Relaxed surfaces of Sr2Pt5B2 (P4/mmm)

Miller indices refer to the conventional cell with roughly a = 4.0 Å, c = 9.5 Å. A slab's termination, or an adsorbate's site, needn't be the most stable one. Unless it was free, the lattice is the bulk crystal's, which may come from another functional.

A (001) slab (4 B, 10 Pt and 4 Sr atoms), relaxed in LDA with the first 9 atoms held:
18
Lattice="4.0839 0 0 0 4.0839 0 0 0 31.5715" pbc="T T F"
B 2.042 2.042 12.121
Pt 2.042 0 12.533
Pt 0 2.042 12.533
Sr 0 0 14.701
Pt 2.042 2.042 14.701
Pt 2.042 0 16.87
Pt 0 2.042 16.87
B 2.042 2.042 17.282
Sr 0 0 19.286
B 2.042 2.042 7.722
Pt 2.042 0 7.777
Pt 0 2.042 7.777
Sr 0 0 10.03
B 2.042 2.042 21.303
Pt 2.042 0 21.671
Pt 0 2.042 21.671
Pt 2.042 2.042 23.579
Sr 0 0 24.288

A (113) slab (20 B, 50 Pt and 20 Sr atoms), relaxed in LDA with the first 34 atoms held:
90
Lattice="5.7754 0 0 0 25.2301 0 0 0 25.8956" pbc="T T F"
Pt 1.444 6.081 11.459
Pt 4.332 6.081 11.459
Pt 1.444 18.696 11.459
Pt 4.332 18.696 11.459
B 2.888 12.508 11.571
B 0 25.123 11.571
Pt 0 8.649 11.898
Sr 2.888 8.649 11.898
Sr 0 21.264 11.898
Pt 2.888 21.264 11.898
B 2.888 4.79 12.225
B 0 17.405 12.225
Pt 1.444 11.217 12.338
Pt 4.332 11.217 12.338
Pt 1.444 23.832 12.338
Pt 4.332 23.832 12.338
Sr 2.888 1.35 12.948
Sr 0 13.965 12.948
Pt 1.444 4.098 13.558
Pt 4.332 4.098 13.558
Pt 1.444 16.713 13.558
Pt 4.332 16.713 13.558
B 0 10.525 13.671
B 2.888 23.14 13.671
Sr 0 6.666 13.997
Pt 2.888 6.666 13.997
Pt 0 19.281 13.997
Sr 2.888 19.281 13.997
B 0 2.807 14.324
B 2.888 15.422 14.324
Pt 1.444 9.234 14.437
Pt 4.332 9.234 14.437
Pt 1.444 21.849 14.437
Pt 4.332 21.849 14.437
Sr 0 25.157 7.391
Pt 2.888 0.352 7.839
Pt 1.299 2.584 8.336
Pt 4.476 2.584 8.336
Pt 1.578 15.022 8.376
Pt 4.197 15.022 8.376
Sr 2.888 5.075 8.606
Sr 0 17.547 8.657
B 2.888 9.156 8.949
B 0 21.678 8.915
Pt 1.364 20.177 9.047
Pt 4.412 20.177 9.047
Pt 1.521 7.66 9.081
Pt 4.254 7.66 9.081
Sr 0 10.418 9.239
B 2.888 1.822 9.322
Sr 2.888 22.893 9.273
B 0 14.447 9.403
Pt 2.888 10.908 9.821
Pt 0 23.434 9.816
Pt 1.483 0.502 10.285
Pt 4.293 0.502 10.285
Pt 1.408 13.178 10.326
Pt 4.367 13.178 10.326
B 0 7.331 10.385
B 2.888 19.953 10.374
Sr 0 3.341 10.919
Sr 2.888 15.983 10.894
Sr 2.888 11.947 15.001
Sr 0 24.589 14.977
B 2.888 7.976 15.521
B 0 20.598 15.51
Pt 1.483 2.198 15.61
Pt 4.293 2.198 15.61
Pt 1.408 14.751 15.57
Pt 4.367 14.751 15.57
Pt 0 4.496 16.08
Pt 2.888 17.021 16.074
B 0 13.483 16.493
B 2.888 0.878 16.573
Sr 2.888 5.036 16.623
Sr 0 17.512 16.657
Pt 1.364 7.752 16.849
Pt 4.412 7.752 16.849
Pt 1.521 20.269 16.814
Pt 4.254 20.269 16.814
B 2.888 18.773 16.946
B 0 6.252 16.981
Sr 0 10.382 17.238
Sr 2.888 22.855 17.29
Pt 1.578 12.908 17.52
Pt 4.197 12.908 17.52
Pt 1.299 0.116 17.56
Pt 4.476 0.116 17.56
Pt 2.888 2.347 18.057
Sr 0 2.773 18.505
